Relaxed structures from a DFT study of Te on As's site at the As core of the 90° Shockley partial in GaAs (F-43m)

They can include metastable forms and reference structures, such as a clean host or a free molecule. Learned potentials proposed many of the starting structures, and made any amorphous part.

The defect in the dipole's cell (As287Ga288Te, charge -2, net moment 1 μB), relaxed in r2SCAN:
576
Lattice="19.6274 -19.6999 0.0151 21.968 19.6999 -0.0305 0 0 16.0337" pbc="T T T"
As 20.444 -16.832 0.045
Ga 22.731 -16.001 0.032
As 15.688 -13.513 0.035
As 22.625 -13.545 0.019
Ga 18.016 -12.699 0.03
As 10.978 -10.254 0.035
As 17.971 -10.242 0.018
Ga 13.31 -9.419 0.011
Ga 20.292 -9.431 0.01
As 20.319 -6.974 0.004
Ga 8.594 -6.115 0.028
Ga 15.699 -6.139 0.005
As 8.507 -3.659 0.03
As 36.19 -3.731 0.037
Ga 3.82 -2.872 0.037
Ga 18.185 -2.866 -0.005
As 38.226 -0.46 0.039
As 18.527 -0.422 -0.007
Te 35.414 2.811 0.036
Ga 30.589 3.617 0.034
Ga 16.644 3.76 -0.009
As 30.591 6.104 0.013
As 16.712 6.195 -0.007
As 23.584 6.159 -0.011
Ga 19.004 7.003 -0.011
Ga 25.916 6.969 -0.008
Ga 32.922 6.953 0.021
As 19.02 9.449 -0.002
As 25.948 9.432 -0.002
Ga 14.429 10.229 0.005
Ga 21.321 10.265 -0.005
Ga 28.272 10.257 0.01
As 14.393 12.662 0.034
As 21.283 12.716 0.004
As 28.248 12.722 0.003
Ga 16.665 13.524 0.006
Ga 23.585 13.537 0.002
As 23.486 15.991 0.007
Ga 18.843 16.781 0.015
Ga 15.976 -15.947 0.053
Ga 31.749 -2.992 0.07
As 3.49 -0.419 0.11
Ga 35.833 0.075 0.131
Ga 1.159 0.41 0.071
Ga 7.921 0.398 0.069
Ga 13.888 0.624 0.268
As 32.243 -0.677 0.377
Ga 11.648 0.614 1.307
As 12.24 -3.568 1.859
As 28.724 -0.483 1.904
Ga 24.326 0.416 1.916
As 10.975 2.935 1.898
Ga 8.709 7.015 1.942
As 19.176 -13.537 2.033
As 26.051 -13.507 1.992
Ga 21.48 -12.718 2.022
As 14.463 -10.266 2.023
As 21.437 -10.263 2.012
As 28.309 -10.257 1.978
Ga 30.62 -9.496 1.986
Ga 9.812 -9.387 2.04
Ga 16.798 -9.434 2.026
Ga 23.738 -9.436 2.004
As 30.607 -7.075 1.98
As 16.835 -6.965 2.023
As 23.758 -6.986 1.997
As 9.827 -6.896 2.027
Ga 19.172 -6.152 2.01
Ga 26.064 -6.179 1.984
Ga 12.176 -6.05 1.952
As 5.033 -3.673 2.048
As 19.298 -3.692 2.01
As 26.146 -3.727 1.976
Ga 21.636 -2.858 1.987
Ga 28.452 -2.938 1.962
Ga 14.681 -2.807 1.979
As 21.963 -0.41 1.974
Ga 17.496 0.416 2.022
Ga 39.312 0.395 2.044
As 4.249 2.869 2.022
As 17.717 2.874 1.995
As 24.638 2.866 1.97
Ga 20.02 3.705 1.992
Ga 27.018 3.653 1.974
Ga 6.5 3.754 1.972
Ga 13.217 3.827 1.964
As 27.089 6.129 1.989
As 34.09 6.086 2.035
As 13.274 6.244 1.991
As 20.127 6.161 1.994
Ga 29.435 6.94 2.032
Ga 15.577 6.999 1.997
Ga 22.438 6.987 1.994
As 15.58 9.432 2.005
As 22.472 9.444 2.002
As 29.461 9.43 2.013
Ga 17.867 10.263 2.001
Ga 24.788 10.268 2.003
As 17.823 12.708 2.008
As 24.763 12.729 2.009
Ga 20.114 13.524 2.01
Ga 27.08 13.566 2.013
As 20.011 15.97 2.018
Ga 22.289 16.807 2.008
As 22.003 19.268 2.021
As 17.01 -16.837 2.084
Ga 19.307 -15.993 2.057
Ga 14.471 -12.753 2.055
Ga 32.883 -6.237 2.067
As 32.845 -3.817 2.097
Ga 35.085 -2.861 2.067
Ga 7.351 -2.793 2.079
As 34.627 -0.467 2.147
As 15.208 -0.398 2.057
Ga 4.675 0.422 2.096
As 31.667 2.728 2.084
As 7.055 -0.338 2.219
Ga 31.043 0.29 2.21
Ga 34.042 3.595 2.228
As 11.758 -0.36 3.635
Ga 11.192 -2.748 3.919
Ga 27.644 0.373 3.892
Ga 9.865 3.805 3.929
As 9.853 6.235 3.938
Ga 22.741 -15.998 4.045
As 15.691 -13.534 4.048
As 22.624 -13.547 4.027
Ga 18.009 -12.713 4.036
Ga 24.914 -12.722 4.011
As 10.975 -10.251 4.042
As 17.973 -10.255 4.025
As 24.866 -10.276 4.005
Ga 27.162 -9.475 3.987
Ga 13.301 -9.388 4.02
Ga 20.29 -9.438 4.016
As 20.321 -6.983 4.009
As 27.156 -7.044 3.986
As 13.321 -6.898 3.991
Ga 29.465 -6.321 3.979
Ga 22.634 -6.154 3.999
Ga 15.676 -6.107 4.025
Ga 8.672 -6.001 4.038
As 29.463 -3.912 3.951
As 22.746 -3.701 3.99
As 36.23 -3.742 4.042
As 15.772 -3.641 4.03
As 8.703 -3.495 4.045
Ga 3.789 -2.881 4.041
Ga 25.061 -2.881 3.976
Ga 18.154 -2.847 4.011
As 3.465 -0.424 4.045
As 25.333 -0.43 3.961
Ga 35.955 0.343 3.981
Ga 1.145 0.411 4.045
Ga 14.056 0.4 4.044
Ga 20.858 0.422 4.007
As 28.138 2.81 4.003
As 14.288 2.874 3.952
As 21.153 2.874 3.991
As 7.582 2.998 4
Ga 16.582 3.692 3.992
Ga 23.49 3.699 3.979
Ga 37.749 3.71 4.033
As 16.682 6.147 3.999
As 23.596 6.162 3.991
Ga 12.143 7.026 3.993
Ga 18.98 6.975 3.998
Ga 25.929 6.982 3.991
Ga 32.927 6.958 4.039
As 12.133 9.449 3.992
As 19.006 9.428 4.003
As 25.97 9.454 4.001
Ga 14.438 10.225 4.012
Ga 21.307 10.253 4.006
Ga 28.3 10.299 4.011
As 14.416 12.65 4.031
As 21.271 12.706 4.015
As 28.307 12.784 4.009
Ga 16.685 13.519 4.022
Ga 23.571 13.531 4.011
As 23.463 15.984 4.016
Ga 18.865 16.808 4.029
As 20.454 -16.83 4.06
Ga 31.696 -3.046 4.116
As 18.511 -0.404 4.067
As 38.287 -0.433 4.078
As 35.455 2.814 4.084
Ga 30.561 3.583 4.091
As 30.592 6.083 4.053
Ga 8.086 0.611 4.304
As 31.218 -0.64 4.538
Ga 10.321 0.604 5.336
As 28.916 -0.617 5.717
Ga 28.436 -3.009 5.934
As 10.95 2.927 5.909
As 19.169 -13.539 6.044
As 26.05 -13.504 6.029
Ga 14.502 -12.703 6.046
Ga 21.474 -12.722 6.033
As 21.432 -10.266 6.022
As 28.312 -10.259 5.991
As 14.482 -10.233 6.021
Ga 30.614 -9.472 6.01
Ga 9.812 -9.388 6.044
Ga 16.812 -9.423 6.026
Ga 23.734 -9.441 6.007
As 16.848 -6.964 6.014
As 23.753 -6.992 6.003
As 30.604 -7.048 6.007
As 9.825 -6.898 6.041
Ga 32.902 -6.264 6.048
Ga 19.181 -6.152 6.012
Ga 26.06 -6.196 5.991
Ga 12.172 -6.051 6.016
As 26.13 -3.751 5.981
As 5.006 -3.701 6.035
As 19.305 -3.697 6.003
As 12.228 -3.563 6.011
Ga 21.64 -2.865 5.996
Ga 35.081 -2.898 6.034
Ga 7.31 -2.811 6.028
As 21.962 -0.418 6.002
As 34.858 -0.437 6.006
Ga 24.278 0.431 5.974
As 4.243 2.875 6.038
As 17.695 2.869 6.002
As 24.615 2.877 5.991
Ga 13.239 3.722 5.966
Ga 20.013 3.692 5.992
Ga 26.978 3.69 5.98
Ga 6.506 3.756 6.03
As 13.262 6.169 5.981
As 20.122 6.152 6
As 27.076 6.155 6.001
As 34.151 6.152 6.032
Ga 8.714 7.006 5.959
Ga 15.557 6.976 6.003
Ga 22.436 6.975 5.996
Ga 29.423 6.964 6.032
As 15.573 9.417 6.015
As 22.469 9.433 6.006
As 29.455 9.446 6.02
Ga 17.865 10.246 6.01
Ga 24.784 10.254 6.006
As 17.831 12.69 6.02
As 24.753 12.713 6.011
Ga 20.117 13.529 6.023
Ga 27.067 13.545 6.008
As 20.019 15.98 6.034
Ga 22.3 16.819 6.03
As 16.974 -16.827 6.069
Ga 19.277 -15.997 6.06
As 32.865 -3.842 6.084
Ga 14.637 -2.777 6.057
As 6.766 -0.401 6.107
Ga 4.487 0.411 6.082
Ga 17.319 0.424 6.065
Ga 39.359 0.421 6.072
As 31.913 2.814 6.085
Ga 34.246 3.681 6.067
As 22.061 19.284 6.055
As 14.927 -0.328 6.196
Ga 32.543 0.407 6.279
As 10.209 -0.386 7.643
Ga 27.869 0.395 7.817
Ga 10.816 -2.773 7.921
As 25.469 -0.424 7.908
Ga 9.881 3.775 7.928
As 22.628 -13.541 8.037
Ga 17.997 -12.713 8.047
Ga 24.909 -12.682 8.021
As 10.977 -10.251 8.049
As 17.967 -10.251 8.035
As 24.874 -10.242 8.013
Ga 13.308 -9.415 8.027
Ga 20.286 -9.435 8.026
Ga 27.177 -9.444 7.994
As 20.318 -6.977 8.02
As 27.185 -7.005 7.997
As 13.351 -6.941 7.999
Ga 22.636 -6.153 8.009
Ga 29.488 -6.22 8.005
Ga 8.593 -6.111 8.044
Ga 15.698 -6.138 8.021
As 29.522 -3.784 7.977
As 36.21 -3.753 8.037
As 8.506 -3.656 8.047
As 15.825 -3.682 8.012
As 22.753 -3.695 8
Ga 18.182 -2.866 8.011
Ga 25.075 -2.865 7.979
As 18.525 -0.421 8.01
As 38.218 -0.43 8.049
Ga 20.844 0.424 7.99
As 28.184 2.841 7.95
As 7.64 2.879 8.009
As 21.137 2.874 8.001
As 14.364 3.004 8.003
Ga 30.6 3.599 8.044
Ga 23.471 3.703 7.994
Ga 37.748 3.698 8.045
Ga 16.644 3.76 8.007
As 30.601 6.096 8.026
As 9.847 6.208 7.958
As 16.712 6.195 8.008
As 23.581 6.16 8.005
Ga 12.144 6.99 7.982
Ga 19.005 7.002 8.007
Ga 25.913 6.971 8.008
Ga 32.935 6.955 8.03
As 12.136 9.418 7.986
As 19.021 9.447 8.015
As 25.946 9.434 8.015
Ga 14.432 10.225 8.02
Ga 21.321 10.265 8.014
Ga 28.271 10.26 8.024
As 14.4 12.658 8.048
As 21.284 12.716 8.024
As 28.247 12.725 8.019
Ga 16.677 13.507 8.018
Ga 23.586 13.538 8.021
As 23.487 15.991 8.029
Ga 18.842 16.809 8.031
As 20.443 -16.829 8.066
Ga 22.73 -15.998 8.052
As 15.678 -13.537 8.051
Ga 31.814 -3.01 8.112
Ga 3.821 -2.871 8.059
As 3.499 -0.418 8.138
Ga 35.87 0.338 8.073
Ga 1.172 0.415 8.107
Ga 7.921 0.398 8.087
As 35.444 2.81 8.053
Ga 13.888 0.624 8.285
As 32.285 -0.654 8.46
Ga 11.649 0.614 9.324
As 12.24 -3.566 9.876
As 28.715 -0.475 9.897
Ga 24.318 0.419 9.93
As 10.976 2.934 9.915
As 19.172 -13.537 10.047
As 26.052 -13.506 10.009
Ga 14.461 -12.749 10.048
Ga 21.477 -12.718 10.037
As 14.463 -10.263 10.038
As 21.437 -10.263 10.028
As 28.309 -10.256 9.994
Ga 30.62 -9.498 10.001
Ga 9.81 -9.38 10.049
Ga 16.797 -9.434 10.039
Ga 23.739 -9.435 10.02
As 30.607 -7.077 9.996
As 16.834 -6.965 10.039
As 23.76 -6.984 10.012
As 9.826 -6.891 10.042
Ga 19.171 -6.152 10.026
Ga 26.066 -6.176 9.998
Ga 12.176 -6.048 9.968
As 19.296 -3.692 10.026
As 26.149 -3.723 9.986
Ga 21.633 -2.858 10.002
Ga 28.456 -2.933 9.976
Ga 14.681 -2.806 9.997
As 34.649 -0.516 9.994
As 21.958 -0.41 9.99
Ga 17.496 0.417 10.04
As 4.253 2.869 10.037
As 17.716 2.874 10.012
As 24.632 2.867 9.984
Ga 34.152 3.545 10.029
Ga 20.02 3.705 10.011
Ga 27.011 3.654 9.982
Ga 6.503 3.755 9.988
Ga 13.218 3.826 9.981
As 27.088 6.13 10.002
As 34.096 6.063 10.027
As 13.275 6.243 10.008
As 20.126 6.161 10.013
Ga 29.434 6.942 10.033
Ga 8.71 7.015 9.959
Ga 15.578 6.996 10.013
Ga 22.438 6.986 10.012
As 15.581 9.429 10.022
As 22.473 9.443 10.019
As 29.46 9.432 10.025
Ga 17.868 10.259 10.02
Ga 24.788 10.268 10.02
As 17.825 12.704 10.028
As 24.764 12.728 10.028
Ga 20.112 13.529 10.026
Ga 27.081 13.566 10.03
As 20.004 15.978 10.033
Ga 22.285 16.812 10.028
As 21.986 19.271 10.044
As 16.983 -16.828 10.071
Ga 19.284 -15.993 10.065
Ga 32.89 -6.263 10.086
As 32.86 -3.843 10.138
As 5.035 -3.674 10.067
Ga 35.101 -2.911 10.05
Ga 7.352 -2.793 10.098
As 15.209 -0.397 10.074
Ga 4.681 0.422 10.12
Ga 39.291 0.41 10.058
As 31.7 2.741 10.086
As 7.059 -0.338 10.24
Ga 31.009 0.336 10.24
As 11.759 -0.36 11.653
Ga 11.193 -2.748 11.937
Ga 27.643 0.37 11.9
Ga 9.865 3.804 11.945
As 15.683 -13.539 12.047
As 22.622 -13.547 12.042
Ga 18.005 -12.717 12.048
Ga 24.913 -12.723 12.027
As 17.97 -10.258 12.039
As 24.865 -10.278 12.021
As 10.974 -10.247 12.046
Ga 27.161 -9.477 12.003
Ga 13.301 -9.387 12.031
Ga 20.288 -9.441 12.031
As 20.32 -6.984 12.024
As 27.153 -7.046 12.002
As 13.321 -6.898 12.008
Ga 29.463 -6.327 11.996
Ga 22.632 -6.155 12.013
Ga 15.676 -6.107 12.041
As 29.455 -3.918 11.964
As 22.744 -3.701 12.003
As 15.773 -3.641 12.047
Ga 25.059 -2.88 11.987
Ga 18.155 -2.846 12.028
As 25.33 -0.429 11.972
Ga 20.861 0.422 12.026
Ga 35.811 0.354 12.004
As 28.135 2.81 12.008
As 35.433 2.827 12.019
As 14.289 2.874 11.97
As 21.154 2.873 12.009
As 7.583 2.997 12.017
Ga 16.583 3.692 12.011
Ga 23.491 3.698 11.997
Ga 37.746 3.703 12.025
As 16.682 6.147 12.017
As 9.852 6.233 11.954
As 23.597 6.161 12.008
Ga 12.142 7.023 12.009
Ga 18.98 6.976 12.017
Ga 25.93 6.98 12.006
Ga 32.923 6.964 12.012
As 12.132 9.446 12.008
As 19.005 9.429 12.024
As 25.971 9.452 12.017
Ga 14.439 10.214 12.03
Ga 21.307 10.253 12.023
Ga 28.301 10.298 12.024
As 21.27 12.706 12.029
As 28.309 12.782 12.026
Ga 16.679 13.514 12.038
Ga 23.571 13.53 12.028
As 23.462 15.983 12.032
Ga 18.848 16.809 12.041
As 20.455 -16.831 12.06
Ga 22.743 -15.999 12.056
Ga 8.673 -6.002 12.056
As 36.216 -3.744 12.062
As 8.705 -3.496 12.063
Ga 31.684 -3.05 12.136
Ga 3.789 -2.881 12.058
As 3.46 -0.425 12.062
As 18.513 -0.403 12.085
As 38.183 -0.433 12.051
Ga 1.137 0.409 12.06
Ga 14.056 0.4 12.062
Ga 30.549 3.599 12.067
As 30.588 6.094 12.058
As 14.415 12.637 12.054
Ga 8.089 0.61 12.322
As 31.169 -0.643 12.521
Ga 10.323 0.605 13.355
As 28.897 -0.633 13.73
As 10.95 2.928 13.927
Ga 34.118 3.752 13.885
As 16.996 -16.839 14.049
As 26.048 -13.507 14.045
Ga 14.512 -12.706 14.043
Ga 21.474 -12.724 14.048
As 21.43 -10.268 14.038
As 28.307 -10.264 14.007
As 14.482 -10.236 14.036
Ga 30.61 -9.479 14.026
Ga 16.814 -9.424 14.04
Ga 23.732 -9.444 14.023
As 30.594 -7.059 14.024
As 16.848 -6.964 14.03
As 23.748 -6.995 14.018
Ga 19.182 -6.152 14.028
Ga 26.055 -6.201 14.007
Ga 12.172 -6.052 14.033
As 26.116 -3.756 13.993
As 19.307 -3.697 14.019
As 12.228 -3.565 14.029
Ga 28.421 -3.028 13.951
Ga 21.643 -2.865 14.012
Ga 7.311 -2.813 14.045
As 34.76 -0.455 14.037
As 21.969 -0.418 14.02
Ga 24.289 0.428 13.995
As 17.696 2.869 14.02
As 24.62 2.875 14.008
Ga 13.239 3.722 13.984
Ga 20.015 3.692 14.011
Ga 26.984 3.686 13.994
Ga 6.505 3.754 14.046
As 13.262 6.17 13.999
As 20.123 6.152 14.018
As 27.077 6.152 14.017
As 34.138 6.194 14.029
Ga 8.712 7.002 13.975
Ga 15.557 6.975 14.021
Ga 22.437 6.975 14.013
Ga 29.421 6.966 14.042
As 15.572 9.415 14.036
As 22.469 9.432 14.023
As 29.455 9.446 14.036
Ga 17.861 10.251 14.029
Ga 24.785 10.252 14.022
As 17.823 12.698 14.042
As 24.754 12.711 14.027
Ga 20.112 13.527 14.035
Ga 27.068 13.543 14.024
As 20.013 15.977 14.042
Ga 22.294 16.816 14.042
Ga 19.301 -16 14.062
As 19.167 -13.542 14.057
Ga 9.813 -9.394 14.057
As 9.827 -6.902 14.057
Ga 32.89 -6.274 14.065
As 32.835 -3.858 14.105
As 5.007 -3.703 14.051
Ga 35.046 -2.914 14.051
Ga 14.638 -2.778 14.074
As 6.766 -0.403 14.123
Ga 4.488 0.41 14.095
Ga 17.321 0.424 14.083
Ga 39.298 0.395 14.055
As 31.851 2.818 14.076
As 4.242 2.873 14.051
As 22.022 19.279 14.055
As 14.928 -0.328 14.214
Ga 32.411 0.4 14.303
As 10.209 -0.387 15.66
Ga 10.816 -2.775 15.938
As 25.484 -0.426 15.93
Ga 27.891 0.387 15.85
Ga 9.879 3.775 15.945
Ga 24.905 -12.688 16.037
As 24.867 -10.249 16.03
Ga 27.169 -9.456 16.011
As 27.17 -7.021 16.014
As 13.351 -6.944 16.016
Ga 22.637 -6.152 16.026
Ga 29.469 -6.243 16.023
As 29.484 -3.818 15.992
As 15.826 -3.683 16.029
As 22.755 -3.694 16.018
Ga 25.078 -2.867 16
Ga 20.849 0.422 16.008
As 28.186 2.838 15.971
As 7.638 2.878 16.026
As 21.141 2.872 16.019
As 14.364 3.005 16.02
Ga 23.477 3.702 16.012
As 9.846 6.208 15.975
Ga 12.143 6.99 16
As 12.135 9.418 16.004
